Relaxed structures from a DFT study of an O vacancy near the interface of amorphous HfO2 on amorphous InGaZn4O7

They can include metastable forms and reference structures, such as a clean host or a free molecule. Learned potentials proposed many of the starting structures, and made any amorphous part.

A reaction's end (Ga11HHf40In11O156Zn44, charge +1), relaxed in r2SCAN:
263
Lattice="11 0 0 0 11 0 0 0 26.5684" pbc="T T T"
O 4.362 8.641 0.195
O 10.949 7.084 0.53
O 2.951 6.508 0.697
O 9.695 9.419 0.817
O 6.787 8.985 0.901
Zn 0.293 10.428 0.908
In 1.089 2.467 0.969
Zn 7.316 7.114 1.076
Zn 6.028 1.758 1.321
O 6.183 5.522 1.321
O 1.249 4.503 1.529
Zn 2.9 8.356 1.549
O 5.154 10.992 1.536
In 8.027 10.506 1.575
H 9.41 4.606 1.771
O 1.86 9.904 1.776
Zn 4.45 6.065 1.951
Zn 3.333 0.119 2.186
Zn 10.164 7.881 2.167
O 8.05 1.46 2.257
O 2.514 1.87 2.506
Ga 9.667 2.269 2.451
O 9.027 4.145 2.533
Zn 5.57 9.174 2.515
O 5.541 3.091 2.62
Zn 6.892 4.408 2.729
O 8.454 7.139 2.693
O 4.313 7.807 2.926
Zn 1.56 5.204 3.249
O 3.548 5.411 3.599
O 0.158 6.522 3.646
O 7.095 9.995 3.576
In 3.808 3.201 3.682
Zn 1.1 1.92 3.872
O 10.267 9.171 3.887
O 4.026 10.616 4.027
In 9.08 5.822 4.186
O 10.146 1.895 4.336
Zn 5.822 0.276 4.372
O 1.849 3.591 4.506
O 7.228 4.823 4.604
Ga 3.681 7.03 4.637
O 2.248 8.352 4.585
Ga 0.455 7.987 4.741
Zn 8.253 8.88 4.654
Zn 10.23 10.959 4.671
O 5.054 2.072 5.05
O 1.313 0.285 5.142
Ga 2.792 10.028 5.179
Zn 6.436 3.327 5.476
O 8.296 7.246 5.684
O 5.116 7.37 5.736
O 10.096 4.981 5.847
Zn 1.106 4.732 5.948
Zn 9.632 3.068 6.032
Zn 6.578 6.125 6.121
O 8.959 10.394 6.058
O 2.458 6.124 6.253
O 6.072 10.842 6.369
O 0.127 7.943 6.548
Ga 1.223 1.353 6.688
O 7.865 2.403 6.66
Zn 4.719 1.289 6.771
O 5.414 4.51 6.847
Zn 5.411 8.988 6.755
Ga 7.75 0.505 6.925
O 0.494 3.009 6.897
O 3.355 9.496 6.895
In 9.506 6.608 7.35
O 2.896 1.135 7.422
Zn 10.299 9.58 7.384
Zn 3.773 5.312 7.48
Zn 2.047 7.689 7.536
O 0.071 0.358 7.716
O 7.661 5.552 7.959
In 6.612 3.679 8.425
O 6.392 8.358 8.358
O 5.284 2.03 8.488
Ga 2.708 10.466 8.478
O 7.75 0.288 8.736
Zn 0.674 3.891 8.71
O 10.718 5.574 8.726
O 9.445 8.411 8.737
O 3.524 6.922 8.838
O 1.447 9.131 8.784
O 2.643 4.162 8.852
Zn 3.354 2.374 9.202
Ga 0.257 0.944 9.466
Zn 4.673 8.371 9.467
Zn 5.773 0.567 9.635
In 6.766 6.481 9.612
O 4.228 10.264 9.6
O 2.063 0.785 9.833
O 10.71 2.624 9.817
In 7.751 9.365 9.794
O 5.368 4.908 9.998
In 10.986 8.961 10.33
Zn 8.296 1.375 10.421
O 7.394 3.142 10.398
In 3.302 5.527 10.437
O 10.12 10.892 10.394
Ga 10.315 5.925 10.465
O 8.461 6.137 10.867
O 6.074 8.007 10.869
O 4.106 2.107 11.022
O 0.589 7.114 11.041
O 6.936 10.996 11.087
Zn 5.594 3.375 11.357
O 8.967 8.869 11.494
In 3.334 10.995 11.529
Zn 8.431 4.293 11.644
O 10.43 4.571 11.73
Zn 10.78 2.65 11.78
O 1.59 9.791 11.902
O 2.298 4.596 12.052
O 3.727 6.894 12.088
Zn 2.084 7.957 12.179
Zn 9.414 10.641 12.248
O 9.091 1.619 12.288
Zn 2.758 2.676 12.386
Zn 8.305 7.401 12.55
Ga 5.175 7.958 12.586
O 4.717 9.751 12.577
Zn 6.383 10.788 12.935
O 1.028 1.828 12.961
O 5.143 4.023 13.149
Zn 0.561 5.459 13.086
O 3.705 0.953 13.443
O 6.555 7.03 13.419
O 8.174 4.117 13.559
Zn 3.486 5.136 13.591
Zn 1.04 10.876 13.685
O 6.536 1.623 13.768
O 1.384 7.127 13.771
Ga 8.266 2.284 13.857
O 9.549 6.669 13.881
O 10.206 9.981 13.874
Zn 6.473 5.093 13.981
Zn 10.74 8.133 14.33
O 7.158 9.591 14.274
O 2.95 3.22 14.389
O 10.922 4.272 14.635
Zn 4.072 10.27 14.595
Hf 4.802 2.243 14.668
O 4.512 8.214 14.706
O 2.176 9.729 14.867
Hf 1.135 2.701 14.978
O 9.298 1.527 15.178
Hf 9.269 5.266 15.346
O 3.103 5.766 15.409
Hf 2.57 7.723 15.42
Hf 8.731 10.333 15.367
Hf 6.495 7.848 15.532
O 0.973 0.864 15.588
O 7.251 5.899 15.616
O 4.75 0.693 16.006
O 5.099 3.775 16.018
O 8.454 8.352 16.115
O 8.182 3.763 16.225
O 0.633 7.942 16.155
O 7.519 0.458 16.548
O 10.239 10.006 16.616
O 1.817 3.323 16.81
Hf 1.296 10.286 16.86
O 5.349 6.567 17.014
O 5.85 9.1 17.012
Hf 3.374 4.641 17.089
O 9.798 6.029 17.131
Hf 8.71 2.071 17.214
O 2.887 8.785 17.184
Hf 6.577 4.71 17.369
Hf 10.081 8.037 17.463
Hf 5.821 0.064 17.66
O 1.912 0.712 18.078
O 10.222 3.517 18.065
Hf 4.438 7.919 18.196
O 10.119 1.035 18.305
O 7.212 2.846 18.321
O 2.938 6.22 18.288
Hf 0.879 2.317 18.518
O 4.853 4.254 18.486
O 0.307 9.396 18.641
O 7.652 5.797 18.737
O 8.728 8.657 18.922
O 7.452 0.266 19.016
O 4.709 9.875 18.973
O 5.059 1.489 19.215
O 2.272 3.793 19.242
Hf 9.526 5.103 19.186
O 0.259 6.848 19.327
Hf 9.325 10.601 19.557
O 5.609 7.41 19.835
Hf 4.147 3.232 20.084
Hf 1.82 5.677 20.069
Hf 7.16 1.97 20.305
Hf 7.627 7.692 20.304
O 8.602 3.618 20.381
Hf 1.038 8.765 20.363
O 0.583 2.003 20.53
O 2.35 10.319 20.515
O 2.744 7.584 20.563
Hf 4.309 10.971 20.55
O 10.904 4.667 20.747
O 8.931 1.097 20.863
O 8.942 6.396 20.934
O 5.855 3.395 21.123
O 10.837 10.338 21.053
O 3.276 1.671 21.182
O 3.568 5.038 21.158
O 8.303 9.499 21.292
O 6.112 0.51 21.448
Hf 9.953 2.719 21.579
Hf 4.641 7.376 21.656
Hf 1.534 0.697 21.813
O 4.64 9.439 21.901
O 10.9 7.993 22.061
O 6.646 7.979 22.175
O 1.382 5.974 22.291
Hf 10.207 5.871 22.442
O 7.826 2.515 22.695
O 5.664 5.861 22.675
Hf 9.792 9.841 22.814
Hf 6.492 10.045 22.758
O 1.684 9.722 22.947
O 10.813 1.162 22.953
Hf 6.504 4.046 22.977
O 1.766 3.379 23.114
Hf 3.021 4.789 23.146
O 10.28 3.923 23.215
O 3.498 7.232 23.349
O 8.217 5.458 23.415
Hf 1.472 7.734 23.457
O 8.218 10.85 23.603
O 4.592 3.483 23.687
O 2.29 1.048 23.777
O 8.766 8.238 23.782
Hf 7.047 7.046 24.083
O 5.672 0.57 24.27
Hf 0.515 2.491 24.494
O 10.935 6.672 24.454
O 5.952 8.852 24.536
O 10.798 9.556 24.648
Hf 7.724 1.511 24.656
Hf 3.938 1.941 24.937
Zn 9.092 4.15 24.883
O 2.494 5.647 24.929
Hf 1.819 10.439 24.919
O 7.144 3.569 24.988
O 9.512 2.085 25.122
O 5.552 6.123 25.286
O 2.146 8.437 25.27
Hf 3.882 7.207 25.489
Hf 9.815 8.019 25.597
O 3.599 0.028 25.772
O 2.245 2.804 25.775
O 10.9 4.11 25.805
O 8.163 6.917 25.89
O 0.725 0.723 26.093
Hf 5.507 10.202 26.073
Zn 5.858 4.407 26.251
O 7.202 0.474 26.384
O 5.044 2.638 26.414
Hf 1.108 5.604 26.433

A reaction's end (Ga11HHf40In11O156Zn44, charge +1), relaxed in HSE06:
263
Lattice="11 0 0 0 11 0 0 0 26.5684" pbc="T T T"
O 7.086 0.658 0.04
O 4.328 8.627 0.092
In 2.321 2.568 0.577
O 2.923 6.513 0.613
O 10.949 7.021 0.56
O 9.678 9.336 0.805
O 6.74 8.968 0.905
Zn 0.03 10.804 1.015
Zn 7.323 7.066 1.113
Zn 5.633 1.687 1.151
O 1.581 4.365 1.292
O 6.128 5.479 1.334
Zn 2.78 8.373 1.404
O 1.747 9.966 1.466
O 5.026 10.888 1.533
In 8.039 10.449 1.558
Zn 4.418 6.125 1.918
O 9.594 0.659 2.243
H 0.305 2.565 2.233
Zn 10.162 7.865 2.171
Zn 3.22 10.95 2.254
O 2.739 1.846 2.469
Zn 5.52 9.171 2.547
O 5.615 2.919 2.569
O 8.862 3.978 2.677
Zn 6.925 4.287 2.672
Ga 9.778 2.446 2.756
O 8.415 7.179 2.764
O 4.188 7.844 2.847
Zn 1.576 5.089 3.079
O 3.58 5.382 3.543
O 7.094 10.065 3.514
O 0.185 6.388 3.621
In 3.914 3.222 3.721
Zn 1.167 1.92 3.757
O 10.274 9.062 3.886
O 3.998 10.548 4.047
In 9.04 5.665 4.106
Zn 5.762 0.238 4.426
O 1.902 3.572 4.422
Zn 10.077 10.955 4.424
O 10.157 1.929 4.547
Zn 8.25 8.726 4.468
O 7.084 4.857 4.576
Ga 3.621 7.007 4.611
O 2.2 8.334 4.562
Ga 0.433 7.863 4.736
O 1.337 0.308 5.036
O 5.082 2.094 5.071
Ga 2.736 9.999 5.197
Zn 6.47 3.355 5.557
O 8.291 7.179 5.641
O 5.09 7.406 5.642
O 10.074 4.955 5.832
Zn 1.094 4.696 5.852
Zn 6.535 6.148 6.049
O 8.907 10.419 5.956
Zn 9.64 3.051 6.13
O 2.454 6.097 6.169
O 6.021 10.835 6.387
O 0.115 7.907 6.545
Ga 1.193 1.323 6.607
O 7.84 2.395 6.715
Zn 4.695 1.312 6.791
Zn 5.329 8.945 6.814
Ga 7.722 0.482 6.898
O 0.554 3.008 6.902
O 5.401 4.521 6.891
O 3.295 9.457 6.899
Zn 10.19 9.578 7.235
In 9.482 6.563 7.301
O 2.867 1.085 7.364
Zn 3.74 5.324 7.464
Zn 2.04 7.693 7.527
O 0.081 0.313 7.667
O 7.661 5.533 7.988
O 6.287 8.333 8.407
O 5.251 2.049 8.516
In 6.58 3.702 8.47
Ga 2.7 10.466 8.486
O 7.717 0.253 8.71
Zn 0.676 3.9 8.697
O 10.706 5.583 8.71
O 9.367 8.434 8.657
O 3.507 6.89 8.759
O 1.471 9.12 8.835
O 2.638 4.173 8.91
Zn 3.33 2.376 9.217
Ga 0.272 0.935 9.403
Zn 5.778 0.537 9.588
In 6.777 6.508 9.598
O 4.216 10.26 9.627
Zn 4.582 8.317 9.663
O 2.073 0.815 9.796
O 10.713 2.605 9.791
In 7.696 9.367 9.797
O 5.391 4.947 10.059
In 10.868 8.945 10.174
Zn 8.308 1.36 10.416
O 7.388 3.13 10.416
In 3.33 5.567 10.423
Ga 10.319 5.93 10.446
O 10.136 10.912 10.363
O 8.476 6.118 10.856
O 6.244 8.051 10.912
O 0.521 7.185 11.016
O 6.943 0.03 11.078
O 4.071 2.148 11.061
Zn 5.586 3.38 11.385
In 3.375 0.046 11.547
O 8.992 8.894 11.452
Zn 8.479 4.28 11.618
O 3.749 7.344 11.575
Zn 10.79 2.63 11.749
O 10.502 4.576 11.701
O 1.631 9.951 11.984
Zn 2.022 8.074 12.071
O 2.456 4.741 12.161
Zn 9.512 10.627 12.239
O 9.12 1.608 12.299
Zn 2.77 2.735 12.424
Zn 8.306 7.413 12.491
Ga 5.193 8.028 12.566
O 4.786 9.83 12.617
Zn 6.457 10.824 12.944
O 1.048 1.907 12.986
Zn 0.627 5.471 13.062
O 5.176 4.015 13.218
O 6.552 7.046 13.398
O 3.753 0.998 13.479
O 8.218 4.112 13.542
O 1.463 7.167 13.69
Zn 1.08 10.9 13.712
O 6.578 1.63 13.823
Zn 3.518 5 13.826
Ga 8.304 2.281 13.86
Zn 6.534 5.121 13.94
O 9.548 6.687 13.858
O 10.226 9.988 13.91
Zn 10.766 8.121 14.296
O 7.21 9.603 14.31
O 2.959 3.188 14.453
O 10.958 4.305 14.63
O 4.527 8.157 14.628
Zn 4.1 10.291 14.579
Hf 4.837 2.239 14.716
O 2.226 9.763 14.917
Hf 1.121 2.699 15.004
O 9.318 1.547 15.206
Hf 9.278 5.271 15.307
Hf 2.591 7.729 15.366
Hf 8.786 10.315 15.429
O 3.062 5.768 15.543
Hf 6.547 7.867 15.506
O 0.965 0.866 15.627
O 7.262 5.913 15.599
O 4.794 0.688 16.037
O 5.068 3.784 16.096
O 0.651 7.912 16.102
O 8.172 3.783 16.226
O 8.484 8.349 16.15
O 7.575 0.44 16.619
O 10.289 9.965 16.688
O 1.812 3.31 16.831
Hf 1.341 10.242 16.866
O 5.392 6.558 17.027
O 5.865 9.098 16.998
O 9.792 6.001 17.095
O 2.936 8.717 17.148
Hf 8.737 2.101 17.216
Hf 3.354 4.639 17.228
Hf 6.582 4.73 17.366
Hf 10.156 7.978 17.489
Hf 5.843 0.055 17.684
O 1.934 0.657 18.106
O 10.225 3.49 18.073
Hf 4.488 7.917 18.175
O 10.102 1.004 18.321
O 7.242 2.851 18.337
Hf 0.886 2.262 18.493
O 2.99 6.235 18.463
O 4.888 4.274 18.552
O 0.513 9.218 18.62
O 7.686 5.846 18.766
O 8.827 8.64 18.981
O 4.696 9.877 18.979
O 7.421 0.237 19.094
O 5.089 1.484 19.248
O 2.299 3.784 19.205
Hf 9.568 5.101 19.188
O 0.184 6.651 19.26
Hf 9.281 10.62 19.618
O 5.595 7.413 19.863
Hf 4.16 3.225 20.124
Hf 1.784 5.62 20.151
Hf 7.175 1.994 20.311
Hf 7.649 7.624 20.271
O 8.625 3.611 20.43
Hf 1.075 8.814 20.441
O 0.563 1.936 20.472
Hf 4.357 10.973 20.587
O 2.398 10.305 20.698
O 10.899 4.619 20.783
O 2.63 7.496 20.837
O 8.928 1.135 20.908
O 8.924 6.346 20.99
O 10.827 10.333 21.048
O 5.891 3.42 21.131
O 3.312 1.665 21.19
O 3.429 4.813 21.323
O 8.319 9.52 21.335
O 6.135 0.541 21.509
Hf 10.024 2.745 21.573
Hf 4.678 7.373 21.717
Hf 1.523 0.774 21.872
O 4.772 9.425 21.875
O 10.947 7.888 22.027
O 6.727 7.919 22.165
O 1.329 5.782 22.396
Hf 10.147 5.876 22.523
O 1.42 2.938 22.75
O 5.679 5.885 22.711
Hf 6.675 9.972 22.657
O 7.783 2.524 22.822
Hf 9.944 9.858 22.923
Hf 6.44 4.058 23
O 10.758 1.045 23.057
O 1.337 9.689 23.059
Hf 2.671 4.356 23.209
O 10.173 3.906 23.26
O 3.595 7.5 23.414
Hf 1.553 7.623 23.412
O 8.187 5.435 23.531
O 4.526 3.403 23.556
O 2.521 0.778 23.706
O 8.266 10.836 23.67
O 8.866 8.225 23.795
Hf 7.084 7.084 24.135
O 5.726 0.625 24.361
O 10.961 6.722 24.462
O 6.111 8.933 24.512
Hf 7.702 1.51 24.641
Hf 0.289 2.492 24.567
Hf 4.045 1.726 24.653
O 2.432 5.719 24.767
O 10.68 9.787 24.91
Zn 8.966 4.2 24.982
Hf 1.744 10.397 25.03
O 2.275 3.071 25.098
O 6.94 3.499 25.066
O 9.413 2.12 25.307
O 5.567 6.148 25.303
O 2.05 8.414 25.271
Hf 3.868 7.169 25.435
O 10.838 4.192 25.725
Hf 9.851 8.061 25.668
O 3.606 0.039 25.814
O 8.178 6.967 25.93
Hf 5.501 10.145 26.114
O 0.923 1.045 26.167
Zn 5.721 4.405 26.286
Hf 1.079 5.613 26.342
O 4.47 2.708 26.463

A reaction's end (Ga11HHf40In11O156Zn44, charge +1), relaxed in HSE06:
263
Lattice="11 0 0 0 11 0 0 0 26.5684" pbc="T T T"
O 4.312 8.653 0.11
O 10.969 7.033 0.505
H 9.344 1.396 0.564
O 2.972 6.526 0.659
O 9.675 9.305 0.769
O 6.728 8.933 0.876
Zn 0.143 10.541 0.933
In 1.368 2.489 1.039
Zn 7.343 7.062 1.106
Zn 5.633 1.713 1.176
O 6.202 5.463 1.364
O 9.38 1.071 1.501
O 1.481 4.529 1.499
Zn 2.852 8.364 1.478
In 8.017 10.412 1.483
O 5.04 10.907 1.495
O 1.772 9.906 1.706
Zn 4.477 6.098 1.928
Zn 10.227 7.806 2.151
Zn 3.26 0.012 2.263
Ga 10.069 2.59 2.521
Zn 5.542 9.203 2.51
O 2.76 1.871 2.55
O 5.734 2.86 2.668
O 9 4.042 2.682
Zn 7.037 4.243 2.662
O 8.456 7.233 2.767
O 4.28 7.827 2.885
Zn 1.627 5.185 3.253
O 7.184 10.129 3.463
O 3.647 5.39 3.589
O 0.194 6.487 3.634
In 3.963 3.231 3.708
Zn 1.256 1.891 3.881
O 10.327 9.144 3.867
In 9.087 5.69 4.105
O 4.077 10.54 4.051
O 10.221 1.843 4.306
Zn 5.829 0.291 4.406
Zn 8.307 8.719 4.389
O 1.944 3.586 4.491
O 7.148 4.855 4.577
Ga 3.706 7.026 4.621
O 2.264 8.335 4.6
Zn 10.256 10.926 4.646
Ga 0.473 7.939 4.747
O 1.39 0.278 5.137
O 5.093 2.095 5.103
Ga 2.829 9.991 5.214
Zn 6.509 3.344 5.531
O 8.347 7.199 5.626
O 5.143 7.401 5.693
O 10.121 4.939 5.817
Zn 1.133 4.694 5.92
Zn 9.682 3.019 5.993
Zn 6.593 6.137 6.05
O 8.986 10.411 6.03
O 2.478 6.102 6.208
O 6.084 10.833 6.37
O 7.918 2.365 6.622
O 0.148 7.923 6.553
Ga 1.268 1.313 6.7
Zn 4.756 1.302 6.811
Zn 5.399 8.962 6.825
Ga 7.772 0.486 6.908
O 0.539 2.968 6.887
O 5.434 4.511 6.884
O 3.36 9.478 6.928
In 9.514 6.564 7.293
Zn 10.241 9.558 7.324
O 2.934 1.105 7.442
Zn 3.784 5.326 7.465
Zn 2.074 7.682 7.539
O 0.142 0.291 7.721
O 7.676 5.554 7.978
O 6.337 8.355 8.428
O 5.307 2.049 8.53
In 6.585 3.731 8.483
Ga 2.73 10.448 8.518
O 7.745 0.267 8.723
Zn 0.673 3.883 8.696
O 10.714 5.568 8.707
O 9.415 8.406 8.708
O 3.549 6.889 8.772
O 2.641 4.162 8.898
O 1.504 9.098 8.854
Zn 3.361 2.374 9.218
Ga 0.289 0.925 9.454
Zn 5.798 0.533 9.611
In 6.794 6.522 9.601
Zn 4.613 8.318 9.671
O 4.241 10.256 9.655
O 2.086 0.793 9.838
O 10.722 2.599 9.801
In 7.741 9.37 9.811
O 5.402 4.954 10.049
In 10.925 8.948 10.245
Zn 8.313 1.381 10.409
O 7.398 3.148 10.418
In 3.329 5.559 10.419
Ga 10.318 5.933 10.439
O 10.135 10.897 10.379
O 8.479 6.125 10.86
O 6.246 8.051 10.929
O 0.545 7.152 11.028
O 6.97 0.023 11.089
O 4.083 2.15 11.057
Zn 5.591 3.384 11.381
O 9.005 8.879 11.477
In 3.355 0.034 11.554
Zn 8.472 4.296 11.635
O 3.751 7.309 11.605
O 10.488 4.581 11.703
Zn 10.781 2.645 11.761
O 1.599 9.911 11.966
O 2.436 4.728 12.144
Zn 2.039 8.043 12.107
Zn 9.468 10.637 12.239
O 9.111 1.622 12.296
Zn 2.763 2.729 12.413
Zn 8.289 7.41 12.51
Ga 5.188 8.021 12.575
O 4.762 9.82 12.62
Zn 6.431 10.82 12.938
O 1.041 1.903 12.977
Zn 0.597 5.481 13.07
O 5.162 4.012 13.205
O 6.532 7.031 13.414
O 3.726 0.992 13.464
O 8.203 4.119 13.554
O 1.432 7.166 13.718
Zn 1.055 10.891 13.7
O 6.564 1.629 13.808
Zn 3.504 5.003 13.794
Ga 8.288 2.289 13.856
O 9.535 6.684 13.876
O 10.198 9.994 13.897
Zn 6.514 5.106 13.961
Zn 10.741 8.134 14.299
O 7.17 9.59 14.29
O 2.944 3.188 14.459
O 10.938 4.304 14.637
O 4.493 8.158 14.642
Zn 4.076 10.28 14.586
Hf 4.82 2.231 14.699
O 2.199 9.751 14.91
Hf 1.104 2.698 15
O 9.297 1.549 15.2
Hf 9.27 5.277 15.337
Hf 2.557 7.73 15.396
Hf 8.736 10.328 15.392
O 3.051 5.765 15.504
Hf 6.502 7.851 15.514
O 0.948 0.856 15.588
O 7.251 5.907 15.613
O 4.762 0.686 16.022
O 5.067 3.781 16.062
O 0.614 7.938 16.12
O 8.447 8.355 16.134
O 8.169 3.784 16.237
O 7.532 0.455 16.579
O 10.235 9.997 16.646
O 1.773 3.308 16.837
Hf 1.29 10.272 16.86
O 5.367 6.566 17.017
O 5.82 9.101 16.983
O 9.784 6.02 17.133
Hf 8.709 2.09 17.216
Hf 3.337 4.613 17.17
O 2.877 8.745 17.179
Hf 6.559 4.718 17.366
Hf 10.086 8.02 17.467
Hf 5.819 0.051 17.67
O 1.884 0.699 18.083
O 10.205 3.503 18.081
Hf 4.442 7.914 18.177
O 10.088 1.028 18.331
O 7.202 2.837 18.322
O 2.947 6.213 18.355
Hf 0.855 2.297 18.539
O 4.852 4.246 18.52
O 0.341 9.341 18.631
O 7.645 5.816 18.764
O 8.743 8.639 18.948
O 7.419 0.237 19.045
O 4.701 9.864 18.974
O 5.051 1.475 19.234
O 2.273 3.783 19.229
Hf 9.519 5.091 19.208
O 0.224 6.788 19.324
Hf 9.29 10.597 19.575
O 5.576 7.389 19.832
Hf 4.138 3.218 20.108
Hf 1.795 5.667 20.089
Hf 7.138 1.958 20.297
Hf 7.61 7.627 20.27
O 8.581 3.597 20.403
Hf 1.022 8.771 20.382
O 0.562 1.991 20.552
O 2.682 7.56 20.638
O 2.34 10.312 20.551
Hf 4.303 10.954 20.564
O 10.877 4.629 20.77
O 8.896 1.088 20.881
O 8.928 6.364 20.949
O 5.853 3.38 21.131
O 10.806 10.331 21.051
O 3.264 1.653 21.189
O 3.534 4.994 21.179
O 8.268 9.494 21.312
O 6.095 0.499 21.468
Hf 9.931 2.699 21.604
Hf 4.629 7.349 21.663
Hf 1.51 0.695 21.836
O 4.665 9.408 21.888
O 10.877 7.974 22.047
O 6.651 7.92 22.14
O 1.346 5.925 22.298
Hf 10.176 5.836 22.468
O 5.647 5.854 22.698
Hf 6.566 9.969 22.676
O 7.806 2.496 22.75
Hf 9.803 9.83 22.842
O 1.601 9.713 22.947
O 10.771 1.134 22.992
Hf 6.477 4.047 22.982
O 1.697 3.304 23.139
Hf 2.934 4.724 23.144
O 10.213 3.884 23.251
O 3.474 7.222 23.34
O 8.189 5.446 23.431
Hf 1.453 7.71 23.428
O 4.553 3.47 23.637
O 8.199 10.833 23.637
O 2.292 0.994 23.766
O 8.749 8.235 23.786
Hf 7.045 7.045 24.096
O 5.66 0.657 24.348
O 10.917 6.657 24.408
O 5.993 8.893 24.482
Hf 7.661 1.51 24.636
Hf 0.439 2.454 24.578
O 10.762 9.549 24.669
Hf 3.911 1.912 24.856
Zn 9.047 4.153 24.945
O 2.479 5.619 24.912
Hf 1.783 10.413 24.933
O 7.091 3.56 24.996
O 2.1 8.407 25.239
O 9.429 2.044 25.305
O 5.554 6.161 25.303
Hf 3.848 7.184 25.458
Hf 9.82 7.981 25.601
O 3.576 0.024 25.744
O 2.208 2.79 25.732
O 10.875 4.113 25.795
O 8.163 6.891 25.897
Hf 5.465 10.184 26.046
O 0.706 0.729 26.063
Zn 5.839 4.442 26.257
O 4.841 2.774 26.385
Hf 1.118 5.554 26.429
O 7.093 0.577 26.517
